Relaxed structures from a DFT study of a recoiling O atom in HfO2; monoclinic baddeleyite structure, axes a < b < c, β = 99°, bonded to 4 Hf, 192-atom cell at 0 K, 71° from pointing at a bonded neighbour, on a line that passes 0.1 Å from the O atom 3.6 Å ahead

They can include metastable forms, forms that only their symmetry keeps from distorting, and reference structures, such as a clean host or a free molecule. Many lattices were held, and may come from another functional. Learned potentials proposed many of the starting structures, and made any amorphous part.

A supercell after a recoil (64 Hf and 128 O atoms), relaxed in r2SCAN:
192
Lattice="8.4685 0 10.3744 6.806 -5.1587 -10.4056 10.183 10.3175 -0.0208" pbc="T T T"
Hf 10.619 -0.216 -9.359
Hf 15.683 4.948 -9.352
Hf 12.817 2.363 -8.937
Hf 7.779 -2.869 -8.753
O 14.533 3.474 -8.672
O 9.422 -1.724 -8.648
O 11.267 1.244 -7.967
O 6.161 -3.941 -7.895
O 11.743 -1.263 -7.746
O 16.835 3.897 -7.726
O 13.581 1.709 -7.093
O 8.489 -3.48 -6.977
Hf 15.277 2.783 -6.768
Hf 10.226 -2.361 -6.749
Hf 12.419 0.22 -6.356
Hf 17.459 5.327 -6.289
O 9.007 -0.893 -6.055
O 14.102 -0.882 -6.06
O 19.207 4.304 -6.074
O 14.089 4.251 -6.028
O 10.818 -3.831 -5.352
O 10.833 1.306 -5.365
O 15.923 1.347 -5.365
O 15.892 6.458 -5.329
O 11.322 -1.332 -5.156
O 6.277 -1.381 -5.146
O 11.313 3.817 -5.144
O 16.412 3.835 -5.127
O 13.194 0.939 -4.565
O 8.041 0.856 -4.436
O 13.097 5.974 -4.411
O 18.21 5.989 -4.422
Hf 9.74 -0.234 -4.18
Hf 14.837 -0.193 -4.151
Hf 9.745 4.93 -4.155
Hf 19.947 4.933 -4.183
Hf 4.661 -0.299 -4.065
Hf 14.821 4.931 -4.139
Hf 11.924 -2.817 -3.766
Hf 11.966 2.343 -3.768
Hf 17.061 2.383 -3.754
Hf 6.864 -2.826 -3.697
Hf 6.844 2.342 -3.714
Hf 11.957 7.509 -3.713
O 13.599 -1.646 -3.464
O 8.587 3.4 -3.458
O 18.794 3.435 -3.475
O 3.566 -1.892 -3.403
O 8.583 -1.737 -3.445
O 13.648 3.462 -3.407
O 10.367 -3.919 -2.757
O 10.408 1.231 -2.767
O 15.533 1.282 -2.779
O 5.298 1.233 -2.705
O 10.387 6.396 -2.743
O 15.49 6.372 -2.722
O 10.895 -1.283 -2.56
O 21.103 3.921 -2.554
O 5.823 -1.278 -2.5
O 10.895 3.878 -2.527
O 15.967 3.879 -2.517
O 15.918 -1.215 -2.35
O 12.83 1.505 -2.077
O 12.657 -3.447 -1.891
O 7.605 1.697 -1.817
O 17.826 1.767 -1.848
O 12.683 6.846 -1.772
O 17.786 6.86 -1.817
Hf 14.325 -2.379 -1.659
Hf 9.315 -2.376 -1.555
Hf 14.384 2.737 -1.557
Hf 9.304 2.785 -1.572
Hf 19.557 2.822 -1.583
Hf 14.406 7.904 -1.528
Hf 11.545 0.208 -1.215
Hf 16.695 0.334 -1.17
Hf 6.446 0.198 -1.093
Hf 11.519 5.346 -1.101
Hf 16.607 5.34 -1.112
Hf 21.705 5.384 -1.144
O 18.315 -0.867 -0.856
O 3.095 -0.823 -0.875
O 8.158 4.306 -0.866
O 18.349 4.289 -0.866
O 23.475 4.376 -0.899
O 8.175 -0.873 -0.832
O 13.172 4.171 -0.779
O 13.391 -0.916 -0.633
O 9.952 1.276 -0.187
O 20.146 1.34 -0.178
O 9.975 6.518 -0.151
O 20.146 6.494 -0.163
O 15.167 -3.502 -0.116
O 15.075 1.217 -0.12
O 4.889 1.322 -0.123
O 15.033 6.426 -0.126
O 20.672 3.848 0.039
O 5.378 -1.363 0.091
O 10.521 -1.309 0.072
O 5.372 3.835 0.078
O 10.419 3.812 0.064
O 15.52 3.766 0.062
O 10.462 9.068 0.083
O 12.368 1.276 0.308
O 22.495 6.09 0.713
O 2.089 0.813 0.82
O 7.2 0.849 0.792
O 17.351 0.819 0.762
O 7.188 6.03 0.762
O 12.23 5.957 0.819
O 17.351 5.98 0.778
Hf 19.073 4.933 1.028
Hf 3.825 -0.232 1.055
Hf 8.907 -0.238 1.061
Hf 8.891 4.948 1.053
Hf 13.952 4.868 1.101
Hf 13.594 0.066 1.292
Hf 11.05 2.34 1.426
Hf 11.083 -2.79 1.503
Hf 6.035 2.357 1.491
Hf 16.181 2.359 1.504
Hf 11.107 7.53 1.474
Hf 16.185 7.483 1.49
O 7.724 -1.752 1.744
O 7.739 3.441 1.75
O 17.929 3.408 1.722
O 12.845 8.563 1.71
O 12.728 -1.663 1.854
O 12.721 3.414 1.891
O 9.528 6.415 2.439
O 19.714 6.395 2.435
O 15.126 -1.238 2.529
O 4.45 1.245 2.462
O 9.572 1.286 2.45
O 14.685 1.317 2.527
O 14.586 6.394 2.455
O 15.138 3.91 2.636
O 20.23 3.898 2.637
O 10.009 -1.246 2.675
O 12.199 0.921 2.665
O 10.034 3.925 2.679
O 15.128 9.058 2.661
O 22.044 6.822 3.346
O 6.762 1.723 3.375
O 16.981 1.68 3.366
O 11.795 6.946 3.392
O 16.906 6.856 3.377
Hf 13.551 -2.387 3.648
Hf 18.653 2.788 3.617
Hf 13.565 7.94 3.632
Hf 18.645 7.948 3.633
Hf 8.505 2.782 3.672
Hf 13.253 2.652 3.758
Hf 5.609 0.205 4.084
Hf 15.761 0.21 4.065
Hf 10.786 0.251 4.115
Hf 15.726 5.314 4.052
Hf 10.692 5.379 4.08
Hf 20.848 5.352 4.065
O 7.297 -0.87 4.345
O 17.482 4.292 4.32
O 12.495 4.494 4.302
O 12.376 -0.976 4.472
O 11.427 2.2 4.519
O 9.061 1.281 5.045
O 19.283 6.467 5.03
O 14.147 1.225 5.083
O 14.222 6.506 5.051
O 9.605 -1.367 5.263
O 14.656 3.758 5.262
O 9.547 3.867 5.339
O 14.71 8.996 5.258
O 6.336 0.869 5.969
O 11.396 6 6.005
O 16.479 5.961 5.989
Hf 8.089 -0.203 6.237
O 11.293 0.531 6.249
Hf 13.158 4.974 6.226
Hf 10.39 2.309 6.547
Hf 15.377 7.525 6.654
O 12.017 3.446 6.936
O 17.089 8.588 6.915
O 8.683 1.262 7.646
O 13.79 6.427 7.639
O 14.297 3.912 7.864
O 19.392 9.07 7.862
O 11.004 1.775 8.569
O 16.08 6.923 8.574
Hf 12.723 2.8 8.837
Hf 17.816 7.982 8.815
Hf 14.926 5.387 9.249
Hf 9.861 0.279 9.255
